Relaxed point defects in Ba3Mo2O9 (R-3c)

Each is one defect in a periodic cell, named by the atoms that it adds and removes. Nearby atoms may have rearranged, and its site needn't be the most stable one. Unless it was free, the lattice is the bulk crystal's, which may come from another functional.

One O vacancy (Ba12Mo8O35, charge +2), relaxed in HSE06:
55
Lattice="-5.0654 -8.7735 0 -10.1307 0 0 0 -5.849 -9.2894" pbc="T T T"
Mo -5.068 -8.772 -8.977
Ba -8.457 -8.894 -8.251
Ba -3.421 -5.792 -8.319
O -10.831 -12.995 -8.176
O -8.65 -11.685 -8.229
Ba -13.4 -11.639 -8.194
O -10.87 -10.435 -8.18
O -5.872 -10.174 -8.225
O -3.458 -8.794 -8.227
O -5.866 -7.385 -8.212
O -8.468 -5.84 -8.12
O -5.98 -13.286 -7.89
O -11.02 -7.202 -7.932
Mo -10.03 -5.856 -7.364
Mo -10.062 -11.744 -6.728
O -11.675 -11.779 -5.962
O -9.298 -10.311 -5.988
O -4.129 -4.334 -5.982
Ba -6.721 -11.55 -5.799
Ba -11.796 -8.924 -5.82
O -9.681 -7.034 -5.813
Ba -6.609 -5.843 -5.805
O -9.644 -4.676 -5.804
O -6.615 -8.688 -5.657
O -4.241 -10.158 -5.627
O -4.127 -7.363 -5.633
Mo -5.004 -8.723 -4.889
Mo -10.031 -5.85 -4.253
O -11.041 -7.191 -3.709
O -11.025 -4.502 -3.7
O -8.468 -5.865 -3.498
O -10.938 -10.301 -3.391
O -5.81 -10.036 -3.439
O -13.718 -8.788 -3.386
Ba -8.336 -8.843 -3.423
O -5.766 -7.477 -3.441
O -5.867 -4.321 -3.406
O -3.463 -2.908 -3.385
Ba -8.465 -2.805 -3.368
Ba -3.418 -5.905 -3.296
Mo -5.073 -2.931 -2.638
Mo -5.084 -8.784 -1.959
Ba -11.776 -8.833 -1.177
O -6.71 -8.771 -1.231
O -4.31 -7.387 -1.17
O -9.374 -7.234 -1.153
Ba -6.714 -5.791 -1.153
O -9.37 -4.446 -1.153
O -4.337 -4.204 -1.17
O -6.552 -2.926 -1.164
Ba -1.772 -2.921 -1.16
O -4.335 -1.648 -1.155
O -9.371 -1.405 -1.177
O -11.777 -5.854 -1.097
Mo -10.152 -5.838 -0.368

One O vacancy (Ba12Mo8O35, charge +1, atomic moments summing to 0.8 μB), loosely relaxed in HSE06:
55
Lattice="-5.0654 -8.7735 0 -10.1307 0 0 0 -5.849 -9.2894" pbc="T T T"
Mo -5.072 -8.804 -8.978
O -8.659 -11.695 -8.258
Ba -3.402 -5.801 -8.282
O -10.836 -13.005 -8.163
O -10.879 -10.449 -8.207
O -5.882 -10.209 -8.237
Ba -8.467 -8.871 -8.212
O -3.468 -8.824 -8.223
O -5.874 -7.416 -8.214
Ba -13.433 -11.717 -8.137
O -8.49 -5.804 -8.07
O -11.048 -7.251 -7.858
O -6.032 -13.327 -7.696
Mo -10.05 -5.919 -7.234
Mo -10.055 -11.775 -6.74
O -11.653 -11.751 -5.954
O -9.28 -10.331 -6.019
O -4.116 -4.341 -5.972
Ba -6.71 -11.546 -5.785
Ba -11.783 -8.93 -5.833
O -9.324 -7.123 -5.844
Ba -6.744 -5.846 -5.806
O -9.316 -4.58 -5.774
O -6.592 -8.722 -5.671
O -4.219 -10.142 -5.591
O -4.114 -7.361 -5.641
Mo -4.999 -8.696 -4.877
Mo -10.051 -5.785 -4.382
O -11.102 -7.146 -3.917
O -11.04 -4.448 -3.758
O -8.488 -5.901 -3.551
Ba -8.367 -8.766 -3.483
O -5.769 -7.467 -3.458
O -10.944 -10.263 -3.382
O -5.82 -10.022 -3.413
O -13.727 -8.782 -3.35
O -5.877 -4.288 -3.405
O -3.473 -2.882 -3.387
Ba -8.476 -2.83 -3.401
Ba -3.402 -5.896 -3.335
Mo -5.08 -2.899 -2.639
Mo -5.097 -8.796 -1.942
O -6.733 -8.748 -1.23
O -4.344 -7.374 -1.173
Ba -6.743 -5.784 -1.204
O -9.389 -4.445 -1.182
O -4.348 -4.199 -1.18
O -6.566 -2.923 -1.166
Ba -1.795 -2.921 -1.161
Ba -11.801 -8.84 -1.125
O -9.407 -7.245 -1.149
O -11.801 -5.874 -1.104
O -4.344 -1.653 -1.144
O -9.395 -1.406 -1.141
Mo -10.168 -5.826 -0.385

One O vacancy (Ba12Mo8O35), loosely relaxed in HSE06:
55
Lattice="-5.0654 -8.7735 0 -10.1307 0 0 0 -5.849 -9.2894" pbc="T T T"
Mo -5.074 -8.826 -8.978
O -8.659 -11.682 -8.273
Ba -3.382 -5.807 -8.273
O -10.828 -12.998 -8.168
O -10.873 -10.441 -8.21
O -5.891 -10.225 -8.239
Ba -8.485 -8.799 -8.161
O -3.472 -8.846 -8.223
O -5.866 -7.431 -8.217
Ba -13.447 -11.779 -8.082
O -8.473 -5.811 -7.977
O -11.102 -7.23 -7.79
O -6.074 -13.319 -7.679
Mo -10.086 -5.898 -7.142
Mo -10.036 -11.772 -6.749
O -11.625 -11.732 -5.953
O -9.254 -10.334 -6.023
O -4.102 -4.338 -5.979
Ba -6.692 -11.55 -5.791
Ba -11.767 -8.928 -5.827
O -9.232 -7.203 -5.836
Ba -6.789 -5.846 -5.807
O -9.228 -4.498 -5.782
O -6.565 -8.743 -5.674
O -4.192 -10.137 -5.586
O -4.103 -7.363 -5.634
Mo -4.982 -8.698 -4.868
Mo -10.086 -5.806 -4.473
O -11.141 -7.156 -3.935
O -11.095 -4.47 -3.826
O -8.471 -5.891 -3.641
Ba -8.381 -8.705 -3.538
O -5.762 -7.474 -3.454
Ba -8.495 -2.903 -3.452
O -10.953 -10.248 -3.381
O -5.813 -10.03 -3.41
O -5.866 -4.274 -3.403
O -3.475 -2.857 -3.386
O -13.727 -8.793 -3.335
Ba -3.381 -5.889 -3.344
Mo -5.081 -2.877 -2.639
Mo -5.1 -8.806 -1.934
O -6.743 -8.75 -1.239
O -4.345 -7.384 -1.169
O -9.406 -7.235 -1.152
Ba -6.763 -5.779 -1.234
O -9.401 -4.435 -1.195
O -4.35 -4.196 -1.185
O -6.568 -2.924 -1.167
Ba -1.806 -2.921 -1.16
Ba -11.822 -8.847 -1.097
O -11.811 -5.874 -1.095
O -4.347 -1.655 -1.138
O -9.406 -1.416 -1.127
Mo -10.172 -5.816 -0.393

One interstitial H atom (Ba12HMo8O36, net moment 1 μB), relaxed in r2SCAN with the lattice free:
57
Lattice="-5.0736 8.7798 0.0347 5.0926 8.7908 0.1641 4.9676 2.8287 -9.2336" pbc="T T T"
Mo 4.995 8.692 -8.863
H 9.095 10.607 -8.848
O 4.162 7.303 -8.08
Ba 1.506 8.68 -8.128
O 6.625 8.694 -8.121
O 4.193 10.112 -8.111
O 4.016 4.258 -7.957
O 1.578 11.544 -7.933
Ba 6.638 11.684 -7.862
O 4.248 13.264 -7.904
Ba 1.689 14.595 -7.922
O 6.458 14.575 -7.944
O 4.226 15.826 -7.911
O 4.139 19.019 -7.917
Mo -0.004 11.796 -7.091
Mo 4.98 14.609 -6.445
O 0.715 7.224 -5.866
Ba 3.288 5.759 -5.752
O 3.498 2.856 -5.68
O 0.622 10.383 -5.663
Ba 3.246 11.626 -5.697
O 0.693 13.051 -5.747
O 5.819 13.193 -5.699
O 3.366 14.582 -5.663
O 5.837 7.346 -5.629
O 3.352 8.747 -5.577
Ba 3.344 17.585 -5.589
O 5.781 10.152 -5.538
Mo 4.977 8.691 -4.83
Mo -0.126 11.589 -4.204
Ba 1.524 2.851 -3.519
O 1.531 11.676 -3.506
O -0.888 13.068 -3.491
O 1.529 5.814 -3.357
O -0.919 7.219 -3.36
O 4.299 7.432 -3.391
O -0.899 10.224 -3.362
Ba 1.591 14.584 -3.358
Ba 1.727 8.753 -3.278
O 4.26 9.998 -3.29
O 1.43 17.537 -3.328
O 4.202 13.173 -3.151
Mo -0.105 5.825 -2.586
Mo 5.107 8.776 -1.887
O 0.788 1.376 -1.239
Ba 3.258 5.716 -1.236
O 0.717 4.549 -1.095
O -1.513 5.829 -1.09
O 0.697 7.117 -1.145
O 3.486 8.634 -1.067
Ba -1.687 8.711 -1.059
O 0.846 16.122 -1.124
O 0.84 10.269 -0.924
O -1.623 11.678 -0.903
Ba 3.446 11.746 -0.86
O 0.786 13.099 -0.942
Mo 0.017 11.673 -0.164

F in place of one O atom (Ba12FMo8O35, charge -1), loosely relaxed in r2SCAN:
56
Lattice="-5.0654 -8.7735 0 -10.1307 0 0 0 -5.849 -9.2894" pbc="T T T"
Mo -5.07 -8.786 -8.977
O -10.862 -12.989 -8.196
O -8.644 -11.699 -8.167
O -10.87 -10.412 -8.153
O -5.899 -10.182 -8.212
O -3.453 -8.79 -8.201
O -5.88 -7.368 -8.233
Ba -3.319 -5.801 -8.155
O -5.899 -13.229 -8.065
Ba -13.501 -11.775 -8.14
Ba -8.496 -8.764 -8.128
O -11.009 -7.255 -7.972
O -8.48 -5.804 -7.908
Mo -10.142 -5.843 -7.132
Mo -10.129 -11.692 -6.706
O -11.754 -11.725 -5.932
Ba -6.733 -11.74 -5.859
O -9.305 -10.322 -5.903
O -4.275 -4.348 -5.949
Ba -11.839 -8.781 -5.819
O -9.304 -7.384 -5.782
Ba -6.695 -5.845 -5.819
O -1.62 -5.749 -5.767
O -9.466 -4.355 -5.758
O -4.216 -10.159 -5.714
O -6.676 -8.797 -5.737
O -4.253 -7.373 -5.706
Mo -5.071 -8.785 -4.941
Mo -10.033 -5.996 -4.632
O -11.014 -7.235 -3.667
O -8.46 -5.781 -3.701
O -5.79 -10.079 -3.485
O -13.702 -8.789 -3.457
Ba -8.38 -8.787 -3.497
O -5.799 -7.502 -3.483
Ba -3.295 -5.898 -3.507
F -10.964 -4.399 -3.481
Ba -8.504 -2.969 -3.518
O -10.928 -10.313 -3.418
O -5.83 -4.356 -3.411
O -3.415 -2.933 -3.392
Mo -5.048 -2.94 -2.644
Mo -5.029 -8.79 -2
O -6.673 -8.793 -1.271
Ba -11.764 -8.825 -1.198
O -4.235 -7.374 -1.24
Ba -6.712 -5.825 -1.179
O -6.536 -2.936 -1.179
O -4.312 -1.643 -1.168
O -9.303 -1.423 -1.215
O -9.299 -7.251 -1.145
O -11.753 -5.842 -1.107
O -9.313 -4.436 -1.089
O -4.316 -4.214 -1.148
Ba -1.736 -2.907 -1.096
Mo -10.124 -5.863 -0.361

F in place of one O atom (Ba12FMo8O35, atomic moments summing to 0.9 μB), loosely relaxed in r2SCAN:
56
Lattice="-5.0654 -8.7735 0 -10.1307 0 0 0 -5.849 -9.2894" pbc="T T T"
Mo -5.066 -8.797 -8.989
O -10.87 -12.996 -8.173
Ba -13.438 -11.707 -8.154
O -8.645 -11.709 -8.153
O -5.884 -10.195 -8.22
O -3.443 -8.784 -8.215
O -5.878 -7.38 -8.239
Ba -3.426 -5.821 -8.168
O -5.9 -13.203 -8.127
O -10.869 -10.418 -8.122
Ba -8.472 -8.793 -8.125
O -10.93 -7.257 -8.01
O -8.527 -5.857 -7.994
Mo -10.182 -5.785 -7.287
Mo -10.119 -11.698 -6.679
O -11.744 -11.729 -5.91
O -9.298 -10.316 -5.891
O -4.242 -4.351 -5.935
Ba -6.732 -11.743 -5.794
Ba -11.819 -8.766 -5.81
Ba -6.758 -5.844 -5.815
O -1.477 -5.838 -5.83
O -9.421 -4.561 -5.822
O -4.242 -10.194 -5.722
O -6.681 -8.796 -5.747
O -4.241 -7.383 -5.726
O -9.325 -7.253 -5.738
Mo -5.069 -8.787 -4.966
Mo -10.024 -6.026 -4.425
O -11.067 -7.229 -3.571
O -8.449 -5.735 -3.578
O -5.807 -10.077 -3.499
O -13.71 -8.795 -3.478
Ba -8.361 -8.809 -3.483
O -5.799 -7.502 -3.501
Ba -3.365 -5.893 -3.501
F -10.975 -4.362 -3.457
Ba -8.476 -2.92 -3.495
O -10.927 -10.296 -3.424
O -5.835 -4.339 -3.423
O -3.416 -2.931 -3.405
Mo -5.05 -2.926 -2.651
Mo -5.038 -8.783 -2.016
O -6.672 -8.787 -1.263
Ba -11.781 -8.823 -1.196
O -4.239 -7.372 -1.25
Ba -6.732 -5.803 -1.212
O -4.314 -4.213 -1.164
O -6.539 -2.935 -1.188
O -4.312 -1.64 -1.173
O -9.308 -1.418 -1.241
O -9.313 -7.25 -1.13
O -11.753 -5.828 -1.088
O -9.319 -4.43 -1.071
Ba -1.729 -2.915 -1.139
Mo -10.123 -5.858 -0.34

F in place of one O atom (Ba24FMo16O71, charge +1), loosely relaxed in r2SCAN:
112
Lattice="0 11.698 4.6447 10.1307 -5.849 4.6447 10.1307 5.849 -4.6447" pbc="T T T"
O 9.315 4.441 -3.405
O 11.753 5.855 -3.398
O 9.318 7.259 -3.398
Mo 10.127 5.845 -2.635
Ba 8.457 2.978 -1.177
O 10.869 4.561 -1.163
O 8.644 5.849 -1.162
Ba 13.466 5.849 -1.161
O 10.87 7.137 -1.16
O 5.853 1.522 -1.093
O 16.013 1.518 -1.07
O 13.574 2.935 -1.076
O 3.416 2.961 -1.075
O 5.863 4.342 -1.086
O 16.021 4.328 -1.058
Ba 8.458 8.719 -1.148
O 10.929 10.288 -1.081
O 8.501 11.698 -1.087
O 10.934 13.105 -1.082
Mo 5.051 2.931 -0.323
Mo 15.197 2.925 -0.307
Mo 10.123 11.698 -0.313
Mo 10.126 5.853 0.312
Ba 6.723 0.048 1.118
O 4.316 1.642 1.149
O 6.542 2.929 1.141
Ba 11.885 2.982 1.119
O 9.318 4.439 1.074
O 11.753 5.843 1.074
O 9.314 7.257 1.081
O 11.789 0.006 1.159
Ba 16.86 0.04 1.162
O 14.446 1.635 1.163
Ba 1.755 2.868 1.201
O 16.673 2.921 1.181
O 4.315 4.215 1.158
O 14.447 4.209 1.172
Ba 6.731 5.81 1.16
Ba 16.854 5.803 1.204
O 14.396 7.358 1.24
O 6.686 8.77 1.244
Ba 11.794 8.813 1.159
O 16.83 8.771 1.241
O 14.385 10.175 1.233
O 9.381 10.414 1.161
Ba 6.794 11.698 1.16
O 11.611 11.699 1.16
O 9.381 12.984 1.16
Ba 11.795 14.585 1.161
O 9.321 -1.388 1.294
O 9.313 1.388 1.299
O 4.245 7.361 1.251
O 4.243 10.173 1.252
Mo 10.224 0.001 1.953
Mo 5.063 8.768 2.013
Mo 15.201 8.771 2
Mo 5.066 2.925 2.628
Mo 15.181 2.919 2.644
Mo 10.123 11.699 2.633
O 5.89 1.522 3.379
O 15.993 1.508 3.406
O 3.443 2.916 3.398
O 13.546 2.889 3.397
O 5.882 4.332 3.391
O 15.983 4.328 3.414
O 10.934 10.292 3.402
O 8.501 11.7 3.408
Ba 13.551 11.655 3.444
O 10.929 13.108 3.402
Ba 8.434 -2.94 3.483
O 10.764 -1.223 3.481
F 8.421 -0.001 3.48
Ba 13.542 0.001 3.483
O 10.764 1.222 3.485
Ba 8.435 2.94 3.482
Ba 3.419 5.891 3.522
Ba 13.53 5.894 3.479
O 5.808 7.49 3.489
O 15.939 7.487 3.481
O 3.58 8.775 3.493
Ba 8.385 8.768 3.468
O 13.711 8.771 3.473
Ba 18.516 8.78 3.498
O 5.808 10.06 3.485
O 15.938 10.057 3.477
Ba 3.4 11.653 3.487
O 10.932 4.421 3.575
O 8.507 5.839 3.57
O 10.949 7.244 3.557
Mo 10.136 5.844 4.329
Mo 10.224 -0.001 5.012
Mo 5.07 8.776 4.966
Mo 15.194 8.779 4.952
O 9.311 -1.387 5.666
O 9.319 1.388 5.67
O 4.255 7.372 5.734
O 14.374 7.374 5.714
O 6.699 8.776 5.724
O 16.816 8.776 5.721
O 4.264 10.189 5.727
O 14.375 10.187 5.715
O 11.788 -0.006 5.808
Ba 11.815 3.025 5.849
O 9.39 4.565 5.813
Ba 6.793 5.849 5.805
O 11.62 5.85 5.805
O 9.39 7.134 5.798
Ba 11.815 8.675 5.762
Mo 10.135 5.854 7.282
O 8.507 5.861 8.041
O 10.931 7.278 8.035
O 10.949 4.454 8.053
